Relaxed structures from a DFT study of SiMe3F adsorbed on hydroxylated monoclinic ZrO2(-111), with 4.5 bridging OH per nm²

They can include metastable forms and reference structures, such as a clean host or a free molecule. Learned potentials proposed many of the starting structures, and made any amorphous part.

A slab (C3FH21O78SiZr36), relaxed in r2SCAN+rVV10 with the first 45 atoms held:
140
Lattice="11.9703 0 0 -4.9808 11.1149 0 0 0 31" pbc="T T F"
H 0.136 2.003 5.001
H 6.455 5.707 5.001
H 0.808 9.414 5
H 7.439 2.711 5.131
H 1.79 6.416 5.131
H -3.862 10.115 5.135
O -0.314 2.757 5.399
O 6.005 6.461 5.4
O 0.357 10.167 5.4
O 7.946 3.331 5.665
O 2.297 7.037 5.664
O -3.355 10.739 5.665
O 10.665 0.424 6.316
O 5.014 4.129 6.315
O -0.636 7.834 6.316
O 4.149 0.677 6.63
O 8.146 0.699 6.563
Zr 9.684 2.355 6.648
O -1.501 4.382 6.631
O 2.496 4.404 6.561
Zr 4.033 6.059 6.648
O -3.155 8.109 6.562
O 4.819 8.087 6.63
Zr -1.617 9.764 6.647
Zr 3.741 2.632 7.046
Zr -1.91 6.337 7.046
Zr 4.411 10.042 7.046
Zr 6.226 0.108 7.101
Zr 0.575 3.813 7.1
Zr 6.894 7.518 7.101
O 1.75 2.014 7.175
O 8.07 5.719 7.178
O 2.42 9.424 7.178
Zr 0.501 0.4 7.405
Zr 6.821 4.106 7.405
Zr 1.17 7.811 7.405
O 5.89 2.14 7.743
O 0.24 5.845 7.743
O 6.559 9.55 7.743
O -0.659 2.231 8.026
O 5.661 5.936 8.027
O 0.011 9.641 8.027
O 8.57 3.07 8.241
O 2.919 6.775 8.241
O -2.731 10.48 8.24
O 3.798 3.012 8.989
O -1.851 6.721 8.986
O 4.465 10.426 8.992
O 6.691 0.197 9.323
O 1.037 3.9 9.315
O 7.351 7.607 9.318
O 0.241 0.317 9.545
O 6.562 4.018 9.546
O 0.912 7.726 9.546
Zr 5.565 2.028 9.844
Zr -0.087 5.735 9.844
Zr 6.222 9.447 9.857
O 4.248 0.464 10.007
O -1.405 4.17 10.004
O 4.913 7.873 10.014
Zr -0.282 2.34 10.166
Zr 6.037 6.045 10.165
Zr 0.389 9.752 10.17
Zr 8.62 3.559 10.258
Zr 2.968 7.26 10.262
Zr -2.68 10.966 10.259
O 9.743 1.73 10.423
O 4.09 5.429 10.418
O -1.556 9.136 10.419
Zr 8.438 0.154 10.602
Zr 2.775 3.863 10.585
Zr -2.877 7.571 10.578
O 1.779 1.875 10.881
O 8.096 5.584 10.876
O 2.446 9.284 10.891
O 7.306 1.994 11.119
O 1.65 5.698 11.112
O -3.995 9.405 11.104
O 4.542 2.879 11.443
O -1.11 6.583 11.44
O 5.205 10.289 11.462
O -0.216 2.858 12.185
O 6.091 6.529 12.191
O 0.441 10.251 12.196
O 8.989 3.682 12.392
O 3.341 7.36 12.396
O -2.301 11.071 12.39
O 8.091 0.046 12.714
O 2.447 3.753 12.691
O -3.203 7.458 12.682
Zr 1.526 1.777 13.017
Zr 7.844 5.492 13.017
Zr 2.195 9.191 13.026
O 0.264 0.18 13.215
Zr 7.762 2.093 13.317
O 6.588 3.887 13.264
Zr 2.116 5.788 13.327
O 0.936 7.589 13.26
Zr -3.548 9.494 13.313
Zr 4.6 3.258 13.381
Zr -1.052 6.971 13.377
Zr 5.27 10.681 13.433
O 9.831 1.552 13.75
Zr -1.348 3.554 13.764
O 4.188 5.218 13.802
Zr 4.97 7.246 13.777
O -1.47 8.928 13.804
O 6.514 8.875 13.82
Zr -0.689 10.947 13.783
O 5.844 1.495 13.88
O 0.194 5.199 13.872
O 3.321 1.76 14.117
O -2.328 5.474 14.118
O 3.986 9.157 14.123
O 0.386 2.562 14.761
O 6.714 6.273 14.768
O 1.048 9.973 14.766
O 8.646 3.135 15.049
O 2.987 6.834 15.04
O -2.692 10.548 15.027
H 0.898 3.218 15.247
H 7.228 6.927 15.254
H 1.547 10.638 15.253
H 1.816 0.185 15.403
H 8.186 3.893 15.428
H 2.519 7.588 15.416
F 5.795 10.896 15.747
H 7.999 0.858 16.362
H 3.044 10.197 16.612
C 8.318 0.049 17.028
H 10.324 2.537 17.045
Si 10.158 0.112 17.232
H -0.115 1.856 17.626
C 10.768 1.79 17.706
H 5.481 8.891 17.947
H 7.802 0.183 17.981
C 5.83 9.863 18.303
H 6.922 9.853 18.297
H 10.484 2.029 18.733
H 5.501 9.977 19.338

A slab (C3FH21O78SiZr36), relaxed in r2SCAN+rVV10 with the first 45 atoms held:
140
Lattice="11.9703 0 0 -4.9808 11.1149 0 0 0 31" pbc="T T F"
H 0.136 2.003 5.001
H 6.455 5.707 5.001
H 0.808 9.414 5
H 7.439 2.711 5.131
H 1.79 6.416 5.131
H -3.862 10.115 5.135
O -0.314 2.757 5.399
O 6.005 6.461 5.4
O 0.357 10.167 5.4
O 7.946 3.331 5.665
O 2.297 7.037 5.664
O -3.355 10.739 5.665
O 10.665 0.424 6.316
O 5.014 4.129 6.315
O -0.636 7.834 6.316
O 4.149 0.677 6.63
O 8.146 0.699 6.563
Zr 9.684 2.355 6.648
O -1.501 4.382 6.631
O 2.496 4.404 6.561
Zr 4.033 6.059 6.648
O -3.155 8.109 6.562
O 4.819 8.087 6.63
Zr -1.617 9.764 6.647
Zr 3.741 2.632 7.046
Zr -1.91 6.337 7.046
Zr 4.411 10.042 7.046
Zr 6.226 0.108 7.101
Zr 0.575 3.813 7.1
Zr 6.894 7.518 7.101
O 1.75 2.014 7.175
O 8.07 5.719 7.178
O 2.42 9.424 7.178
Zr 0.501 0.4 7.405
Zr 6.821 4.106 7.405
Zr 1.17 7.811 7.405
O 5.89 2.14 7.743
O 0.24 5.845 7.743
O 6.559 9.55 7.743
O -0.659 2.231 8.026
O 5.661 5.936 8.027
O 0.011 9.641 8.027
O 8.57 3.07 8.241
O 2.919 6.775 8.241
O -2.731 10.48 8.24
O 3.798 3.012 8.989
O -1.85 6.72 8.987
O 4.465 10.426 8.991
O 6.691 0.197 9.323
O 1.037 3.901 9.317
O 7.351 7.606 9.317
O 0.241 0.316 9.546
O 6.562 4.018 9.546
O 0.913 7.725 9.546
Zr 5.565 2.028 9.844
Zr -0.086 5.735 9.845
Zr 6.223 9.446 9.855
O 4.248 0.464 10.008
O -1.405 4.171 10.004
O 4.913 7.872 10.013
Zr -0.282 2.34 10.168
Zr 6.038 6.045 10.165
Zr 0.389 9.752 10.169
Zr 8.621 3.559 10.258
Zr 2.968 7.26 10.262
Zr -2.681 10.966 10.258
O 9.744 1.73 10.422
O 4.09 5.429 10.418
O -1.556 9.135 10.419
Zr 8.437 0.154 10.6
Zr 2.776 3.863 10.586
Zr -2.876 7.569 10.578
O 1.78 1.875 10.881
O 8.096 5.584 10.876
O 2.445 9.284 10.891
O 7.306 1.995 11.119
O 1.651 5.699 11.115
O -3.995 9.402 11.102
O 4.544 2.88 11.444
O -1.107 6.586 11.443
O 5.201 10.284 11.456
O -0.213 2.86 12.185
O 6.092 6.527 12.191
O 0.439 10.247 12.196
O 8.988 3.686 12.392
O 3.341 7.362 12.398
O -2.3 11.069 12.39
O 8.088 0.044 12.712
O 2.448 3.752 12.693
O -3.2 7.457 12.682
Zr 1.524 1.777 13.017
Zr 7.845 5.491 13.018
Zr 2.196 9.191 13.027
O 0.263 0.178 13.198
Zr 7.765 2.093 13.316
O 6.589 3.886 13.27
Zr 2.118 5.788 13.33
O 0.938 7.591 13.276
Zr -3.551 9.492 13.311
Zr 4.6 3.256 13.382
Zr -1.051 6.969 13.38
Zr 5.269 10.683 13.424
O 9.833 1.553 13.722
Zr -1.349 3.551 13.77
O 4.188 5.217 13.802
Zr 4.973 7.246 13.775
O -1.47 8.928 13.813
O 6.514 8.871 13.818
Zr -0.692 10.944 13.781
O 5.844 1.492 13.88
O 0.195 5.199 13.874
O 3.32 1.757 14.117
O -2.328 5.473 14.122
O 3.989 9.16 14.128
O 0.382 2.554 14.763
O 6.712 6.271 14.769
O 1.057 9.989 14.77
O 8.659 3.122 15.047
O 2.997 6.835 15.046
O -2.709 10.548 15.028
H 1.544 10.702 15.199
H 0.898 3.198 15.26
H 7.224 6.922 15.26
H 1.795 0.185 15.399
H 8.204 3.877 15.436
H 2.528 7.592 15.416
F 5.82 10.909 15.701
H 2.968 10.181 16.607
H 8.262 0.822 16.714
H 5.102 8.189 16.95
Si 5.287 10.63 17.227
C 3.469 10.964 17.182
H 6.759 8.665 17.369
C 5.702 8.857 17.572
H 11.018 1.738 17.929
H 0.321 0.538 18.187
H 3.03 10.98 18.182
C 11.216 0.718 18.265
H 5.509 8.594 18.614
H 10.939 0.646 19.319

A slab (C3FH21O78SiZr36), relaxed in r2SCAN+rVV10 with the first 45 atoms held:
140
Lattice="11.9703 0 0 -4.9808 11.1149 0 0 0 31" pbc="T T F"
H 0.136 2.003 5.001
H 6.455 5.707 5.001
H 0.808 9.414 5
H 7.439 2.711 5.131
H 1.79 6.416 5.131
H -3.862 10.115 5.135
O -0.314 2.757 5.399
O 6.005 6.461 5.4
O 0.357 10.167 5.4
O 7.946 3.331 5.665
O 2.297 7.037 5.664
O -3.355 10.739 5.665
O 10.665 0.424 6.316
O 5.014 4.129 6.315
O -0.636 7.834 6.316
O 4.149 0.677 6.63
O 8.146 0.699 6.563
Zr 9.684 2.355 6.648
O -1.501 4.382 6.631
O 2.496 4.404 6.561
Zr 4.033 6.059 6.648
O -3.155 8.109 6.562
O 4.819 8.087 6.63
Zr -1.617 9.764 6.647
Zr 3.741 2.632 7.046
Zr -1.91 6.337 7.046
Zr 4.411 10.042 7.046
Zr 6.226 0.108 7.101
Zr 0.575 3.813 7.1
Zr 6.894 7.518 7.101
O 1.75 2.014 7.175
O 8.07 5.719 7.178
O 2.42 9.424 7.178
Zr 0.501 0.4 7.405
Zr 6.821 4.106 7.405
Zr 1.17 7.811 7.405
O 5.89 2.14 7.743
O 0.24 5.845 7.743
O 6.559 9.55 7.743
O -0.659 2.231 8.026
O 5.661 5.936 8.027
O 0.011 9.641 8.027
O 8.57 3.07 8.241
O 2.919 6.775 8.241
O -2.731 10.48 8.24
O 3.798 3.012 8.989
O -1.851 6.719 8.987
O 4.465 10.426 8.991
O 6.69 0.196 9.323
O 1.037 3.901 9.317
O 7.351 7.606 9.317
O 0.241 0.316 9.546
O 6.561 4.018 9.546
O 0.912 7.725 9.546
Zr 5.564 2.028 9.844
Zr -0.087 5.735 9.845
Zr 6.222 9.446 9.855
O 4.247 0.464 10.008
O -1.405 4.171 10.005
O 4.913 7.872 10.013
Zr -0.282 2.34 10.168
Zr 6.037 6.045 10.165
Zr 0.389 9.752 10.169
Zr 8.621 3.559 10.259
Zr 2.968 7.26 10.262
Zr -2.681 10.966 10.259
O 9.743 1.73 10.422
O 4.09 5.429 10.418
O -1.556 9.135 10.419
Zr 8.436 0.154 10.6
Zr 2.775 3.863 10.586
Zr -2.876 7.569 10.578
O 1.78 1.875 10.882
O 8.095 5.584 10.876
O 2.445 9.283 10.891
O 7.306 1.994 11.119
O 1.651 5.699 11.115
O -3.996 9.402 11.102
O 4.543 2.88 11.444
O -1.107 6.585 11.443
O 5.201 10.284 11.457
O -0.214 2.86 12.186
O 6.091 6.527 12.191
O 0.439 10.247 12.196
O 8.987 3.686 12.392
O 3.34 7.361 12.398
O -2.301 11.069 12.39
O 8.087 0.044 12.712
O 2.447 3.752 12.692
O -3.201 7.457 12.682
Zr 1.523 1.776 13.017
Zr 7.845 5.49 13.018
Zr 2.195 9.191 13.026
O 0.262 0.178 13.2
Zr 7.764 2.093 13.316
O 6.588 3.886 13.27
Zr 2.117 5.787 13.33
O 0.937 7.591 13.275
Zr -3.552 9.492 13.312
Zr 4.599 3.256 13.382
Zr -1.052 6.969 13.38
Zr 5.268 10.683 13.424
O 9.832 1.552 13.723
Zr -1.35 3.551 13.77
O 4.187 5.217 13.802
Zr 4.972 7.245 13.775
O -1.47 8.927 13.812
O 6.514 8.871 13.819
Zr -0.693 10.944 13.781
O 5.843 1.492 13.88
O 0.194 5.199 13.874
O 3.319 1.757 14.117
O -2.329 5.473 14.122
O 3.988 9.159 14.127
O 0.381 2.554 14.763
O 6.711 6.272 14.769
O 1.055 9.988 14.769
O 8.658 3.121 15.047
O 2.996 6.835 15.046
O -2.709 10.547 15.028
H 1.542 10.7 15.2
H 0.897 3.196 15.262
H 7.223 6.924 15.259
H 1.795 0.184 15.4
H 8.202 3.877 15.436
H 2.526 7.591 15.417
F 5.812 10.907 15.707
H 2.947 10.164 16.589
H 8.231 0.808 16.676
H 5.094 8.186 16.958
Si 5.258 10.632 17.226
C 3.437 10.957 17.157
H 6.739 8.678 17.408
C 5.677 8.864 17.588
H 10.967 1.746 17.929
H 0.27 0.555 18.216
H 2.989 10.984 18.153
C 11.164 0.729 18.274
H 5.464 8.606 18.628
H 10.867 0.662 19.323

A slab (C3FH21O78SiZr36), relaxed in r2SCAN+rVV10 with the first 45 atoms held:
140
Lattice="11.9703 0 0 -4.9808 11.1149 0 0 0 31" pbc="T T F"
H 0.136 2.003 5.001
H 6.455 5.707 5.001
H 0.808 9.414 5
H 7.439 2.711 5.131
H 1.79 6.416 5.131
H -3.862 10.115 5.135
O -0.314 2.757 5.399
O 6.005 6.461 5.4
O 0.357 10.167 5.4
O 7.946 3.331 5.665
O 2.297 7.037 5.664
O -3.355 10.739 5.665
O 10.665 0.424 6.316
O 5.014 4.129 6.315
O -0.636 7.834 6.316
O 4.149 0.677 6.63
O 8.146 0.699 6.563
Zr 9.684 2.355 6.648
O -1.501 4.382 6.631
O 2.496 4.404 6.561
Zr 4.033 6.059 6.648
O -3.155 8.109 6.562
O 4.819 8.087 6.63
Zr -1.617 9.764 6.647
Zr 3.741 2.632 7.046
Zr -1.91 6.337 7.046
Zr 4.411 10.042 7.046
Zr 6.226 0.108 7.101
Zr 0.575 3.813 7.1
Zr 6.894 7.518 7.101
O 1.75 2.014 7.175
O 8.07 5.719 7.178
O 2.42 9.424 7.178
Zr 0.501 0.4 7.405
Zr 6.821 4.106 7.405
Zr 1.17 7.811 7.405
O 5.89 2.14 7.743
O 0.24 5.845 7.743
O 6.559 9.55 7.743
O -0.659 2.231 8.026
O 5.661 5.936 8.027
O 0.011 9.641 8.027
O 8.57 3.07 8.241
O 2.919 6.775 8.241
O -2.731 10.48 8.24
O 3.79 2.997 8.99
O -1.848 6.718 8.987
O 4.472 10.427 8.98
O 6.674 0.2 9.32
O 1.035 3.894 9.321
O 7.356 7.604 9.312
O 0.25 0.316 9.546
O 6.558 4.018 9.541
O 0.905 7.723 9.549
Zr 5.559 2.035 9.847
Zr 6.227 9.44 9.835
Zr -0.088 5.737 9.853
O -1.402 4.171 10.014
O 4.92 7.873 10.015
O 4.247 0.461 10.059
Zr -0.282 2.338 10.174
Zr 6.034 6.04 10.166
Zr 0.395 9.748 10.194
Zr 8.621 3.558 10.256
Zr 2.967 7.26 10.254
Zr -2.673 10.961 10.278
O 9.743 1.732 10.411
O 4.086 5.428 10.403
O -1.563 9.137 10.44
Zr 8.423 0.165 10.571
Zr 2.774 3.866 10.587
Zr -2.873 7.557 10.566
O 2.472 9.283 10.847
O 1.781 1.857 10.903
O 8.098 5.576 10.874
O 7.304 2.003 11.107
O 1.648 5.699 11.109
O -4.003 9.405 11.107
O 4.54 2.904 11.437
O 5.223 10.314 11.418
O -1.115 6.594 11.454
O -0.236 2.831 12.201
O 6.085 6.5 12.19
O 0.467 10.177 12.217
O 8.993 3.664 12.395
O 3.337 7.355 12.386
O -2.343 11.048 12.509
O 8.109 0.045 12.658
O 2.426 3.76 12.682
O -3.213 7.453 12.662
Zr 1.522 1.782 13.035
Zr 7.834 5.472 13.018
Zr 2.218 9.172 13.003
O 0.911 7.571 13.238
O 0.252 0.176 13.338
Zr 7.777 2.084 13.321
O 6.588 3.882 13.279
Zr 2.087 5.788 13.329
Zr -3.573 9.446 13.27
Zr 4.582 3.266 13.38
Zr -1.077 7.01 13.399
Zr 5.244 10.664 13.357
O 6.461 8.855 13.75
O 5.838 1.506 13.793
O 9.827 1.515 13.796
Zr -1.354 3.556 13.791
O 4.17 5.217 13.802
Zr 4.96 7.24 13.774
O 0.164 5.203 13.879
Zr -0.573 11.01 13.89
O -1.613 8.966 13.959
O 3.296 1.784 14.112
O -2.338 5.494 14.115
O 4.003 9.165 14.114
O 1.215 9.95 14.669
O 0.368 2.554 14.784
O 6.712 6.274 14.763
O 8.665 3.155 15.027
O 2.975 6.853 15.021
H 0.891 3.151 15.33
H 7.237 6.897 15.277
H -4.177 11.03 15.338
H 8.208 3.906 15.422
H 2.526 7.613 15.407
O -3.595 10.263 15.451
H 1.404 10.169 15.583
F -0.807 10.971 15.85
H -2.612 7.452 16.385
H -1.309 8.631 16.627
H 6.421 8.326 16.865
C -2.268 8.281 17.011
Si -3.468 9.694 17.048
C 6.789 9.12 17.52
H 6.07 9.943 17.468
H 3.014 0.354 17.816
H -2.127 7.887 18.021
H 1.32 0.813 18.06
C -2.945 11.104 18.128
H 6.769 8.738 18.543
H -2.897 10.799 19.176

A slab (C3FH21O78SiZr36), relaxed in r2SCAN+rVV10 with the first 45 atoms held:
140
Lattice="11.9703 0 0 -4.9808 11.1149 0 0 0 31" pbc="T T F"
H 0.136 2.003 5.001
H 6.455 5.707 5.001
H 0.808 9.414 5
H 7.439 2.711 5.131
H 1.79 6.416 5.131
H -3.862 10.115 5.135
O -0.314 2.757 5.399
O 6.005 6.461 5.4
O 0.357 10.167 5.4
O 7.946 3.331 5.665
O 2.297 7.037 5.664
O -3.355 10.739 5.665
O 10.665 0.424 6.316
O 5.014 4.129 6.315
O -0.636 7.834 6.316
O 4.149 0.677 6.63
O 8.146 0.699 6.563
Zr 9.684 2.355 6.648
O -1.501 4.382 6.631
O 2.496 4.404 6.561
Zr 4.033 6.059 6.648
O -3.155 8.109 6.562
O 4.819 8.087 6.63
Zr -1.617 9.764 6.647
Zr 3.741 2.632 7.046
Zr -1.91 6.337 7.046
Zr 4.411 10.042 7.046
Zr 6.226 0.108 7.101
Zr 0.575 3.813 7.1
Zr 6.894 7.518 7.101
O 1.75 2.014 7.175
O 8.07 5.719 7.178
O 2.42 9.424 7.178
Zr 0.501 0.4 7.405
Zr 6.821 4.106 7.405
Zr 1.17 7.811 7.405
O 5.89 2.14 7.743
O 0.24 5.845 7.743
O 6.559 9.55 7.743
O -0.659 2.231 8.026
O 5.661 5.936 8.027
O 0.011 9.641 8.027
O 8.57 3.07 8.241
O 2.919 6.775 8.241
O -2.731 10.48 8.24
O 3.792 3.011 8.98
O -1.863 6.696 8.998
O 4.473 10.425 8.989
O 6.683 0.186 9.31
O 1.025 3.906 9.31
O 7.357 7.596 9.331
O 0.241 0.309 9.544
O 6.569 4.026 9.541
O 0.908 7.721 9.545
Zr 5.56 2.03 9.842
Zr -0.096 5.734 9.847
Zr 6.229 9.442 9.857
O 4.254 0.464 10.043
O 4.921 7.879 10.028
O -1.407 4.165 10.054
Zr -0.269 2.331 10.151
Zr 6.038 6.04 10.175
Zr 0.39 9.74 10.168
Zr 8.616 3.542 10.283
Zr 2.968 7.269 10.257
Zr -2.677 10.954 10.253
O 9.753 1.729 10.438
O 4.082 5.45 10.396
O -1.572 9.122 10.396
Zr 8.426 0.159 10.576
Zr 2.776 3.878 10.573
Zr -2.879 7.556 10.605
O 1.803 1.869 10.851
O 8.091 5.551 10.927
O 2.456 9.288 10.88
O 7.301 1.992 11.08
O 1.647 5.707 11.114
O -4 9.399 11.122
O 4.565 2.978 11.403
O -1.106 6.593 11.46
O 5.22 10.309 11.457
O -0.174 2.827 12.165
O 6.075 6.491 12.213
O 0.413 10.121 12.188
O 3.323 7.371 12.397
O -2.307 11.064 12.389
O 8.929 3.632 12.508
O 8.103 0.042 12.675
O 2.449 3.747 12.671
O -3.226 7.442 12.709
Zr 1.563 1.761 13
Zr 2.174 9.186 13.03
Zr 7.808 5.464 13.072
O 0.255 0.191 13.249
Zr 2.137 5.796 13.322
Zr -3.555 9.492 13.33
Zr 7.694 1.998 13.371
Zr 4.577 3.245 13.36
Zr -1.067 6.962 13.401
O 0.936 7.579 13.35
Zr 5.254 10.717 13.402
O 5.679 1.41 13.468
O 6.602 3.838 13.52
Zr -1.244 3.555 13.726
O 0.195 5.18 13.836
O 4.174 5.233 13.775
Zr 4.954 7.264 13.799
O -1.485 8.903 13.816
Zr -0.688 10.953 13.767
O 9.814 1.608 13.851
O 6.497 8.928 13.869
O 3.992 9.191 14.107
O 3.304 1.784 14.153
O -2.354 5.447 14.16
O 0.482 2.534 14.72
O 1.098 10.095 14.748
O 6.692 6.337 14.789
O 3.038 6.857 15.042
O -2.67 10.559 15.021
H 1.619 10.798 15.168
F 7.564 1.583 15.322
H 0.979 3.163 15.253
H 7.191 7.018 15.252
H 1.871 0.213 15.402
H 2.591 7.615 15.435
O 10.106 3.543 15.925
H 9.63 4.382 16.004
H 11.23 0.684 16.055
H 9.465 0.422 16.256
C 10.382 0.764 16.74
Si 10.185 2.527 17.289
H 10.58 0.128 17.607
H 7.759 2.536 17.604
H 0.631 2.875 17.708
C 8.611 2.811 18.229
C -0.291 3.071 18.26
H 8.499 3.855 18.532
H -0.325 4.138 18.491
H 8.582 2.203 19.136
H -0.225 2.53 19.207

A slab (C3FH21O78SiZr36), relaxed in r2SCAN+rVV10 with the first 45 atoms held:
140
Lattice="11.9703 0 0 -4.9808 11.1149 0 0 0 31" pbc="T T F"
H 0.136 2.003 5.001
H 6.455 5.707 5.001
H 0.808 9.414 5
H 7.439 2.711 5.131
H 1.79 6.416 5.131
H -3.862 10.115 5.135
O -0.314 2.757 5.399
O 6.005 6.461 5.4
O 0.357 10.167 5.4
O 7.946 3.331 5.665
O 2.297 7.037 5.664
O -3.355 10.739 5.665
O 10.665 0.424 6.316
O 5.014 4.129 6.315
O -0.636 7.834 6.316
O 4.149 0.677 6.63
O 8.146 0.699 6.563
Zr 9.684 2.355 6.648
O -1.501 4.382 6.631
O 2.496 4.404 6.561
Zr 4.033 6.059 6.648
O -3.155 8.109 6.562
O 4.819 8.087 6.63
Zr -1.617 9.764 6.647
Zr 3.741 2.632 7.046
Zr -1.91 6.337 7.046
Zr 4.411 10.042 7.046
Zr 6.226 0.108 7.101
Zr 0.575 3.813 7.1
Zr 6.894 7.518 7.101
O 1.75 2.014 7.175
O 8.07 5.719 7.178
O 2.42 9.424 7.178
Zr 0.501 0.4 7.405
Zr 6.821 4.106 7.405
Zr 1.17 7.811 7.405
O 5.89 2.14 7.743
O 0.24 5.845 7.743
O 6.559 9.55 7.743
O -0.659 2.231 8.026
O 5.661 5.936 8.027
O 0.011 9.641 8.027
O 8.57 3.07 8.241
O 2.919 6.775 8.241
O -2.731 10.48 8.24
O 3.789 3.026 8.996
O -1.849 6.708 8.989
O 4.472 10.437 8.982
O 6.674 0.201 9.321
O 1.051 3.905 9.338
O 7.357 7.601 9.304
O 0.247 0.322 9.55
O 6.561 4.025 9.545
O 0.913 7.715 9.549
Zr -0.078 5.725 9.842
Zr 6.232 9.441 9.84
Zr 5.531 2.052 9.885
O 4.235 0.456 10.013
O -1.401 4.171 10.004
O 4.911 7.883 9.986
Zr -0.271 2.353 10.173
Zr 6.041 6.044 10.153
Zr 0.384 9.752 10.155
Zr 8.622 3.555 10.255
Zr 2.976 7.27 10.254
Zr -2.685 10.96 10.264
O 9.752 1.729 10.425
O 4.098 5.449 10.425
O -1.564 9.125 10.407
Zr 8.418 0.168 10.564
Zr -2.877 7.562 10.576
Zr 2.834 3.839 10.65
O 1.78 1.877 10.917
O 8.101 5.575 10.879
O 2.438 9.3 10.864
O 7.311 2.001 11.102
O 1.664 5.694 11.148
O -4.012 9.388 11.101
O -1.1 6.583 11.444
O 5.197 10.281 11.438
O 4.518 2.863 11.475
O -0.226 2.86 12.2
O 6.153 6.635 12.152
O 0.434 10.219 12.19
O 9.005 3.673 12.39
O 3.33 7.43 12.389
O -2.335 11.008 12.384
O 8.095 0.056 12.675
O -3.196 7.457 12.688
O 2.465 3.764 12.817
Zr 1.52 1.772 13.036
Zr 7.839 5.476 13.013
Zr 2.189 9.213 13.009
O 6.586 3.875 13.212
O 0.253 0.179 13.257
Zr 7.756 2.095 13.305
F 4.295 5.313 13.334
Zr 2.047 5.806 13.284
O 0.936 7.59 13.3
Zr -3.536 9.488 13.316
Zr -1.076 6.962 13.38
Zr 5.251 10.71 13.363
Zr 4.633 3.176 13.617
Zr 5.035 7.383 13.705
O 5.856 1.446 13.837
O 9.83 1.538 13.784
Zr -1.361 3.541 13.788
O -1.467 8.91 13.809
O 6.476 8.926 13.83
Zr -0.693 10.897 13.782
O 0.176 5.215 13.863
O 3.303 1.623 14.079
O -2.347 5.468 14.127
O 3.978 9.207 14.136
O 6.629 6.268 14.705
O 0.373 2.563 14.764
O 1.059 9.966 14.764
O 3.197 6.66 14.944
O 8.615 3.13 15.024
O -2.713 10.482 15.046
H 0.887 3.157 15.324
H 1.557 10.602 15.288
H 1.809 0.121 15.434
H 8.131 3.855 15.435
O 4.55 3.742 15.51
H 7.072 6.662 15.461
H 2.782 7.345 15.48
H 1.934 4.708 16.711
H 1.934 2.967 17.098
Si 4.238 3.872 17.096
C 2.379 3.935 17.347
H 4.655 6.301 17.255
H 4.462 1.457 17.589
H 6.115 5.384 17.652
H 6.003 2.29 17.817
C 5.03 5.421 17.782
C 4.924 2.37 17.976
H 2.101 4.16 18.379
H 4.827 5.549 18.849
H 4.747 2.401 19.054
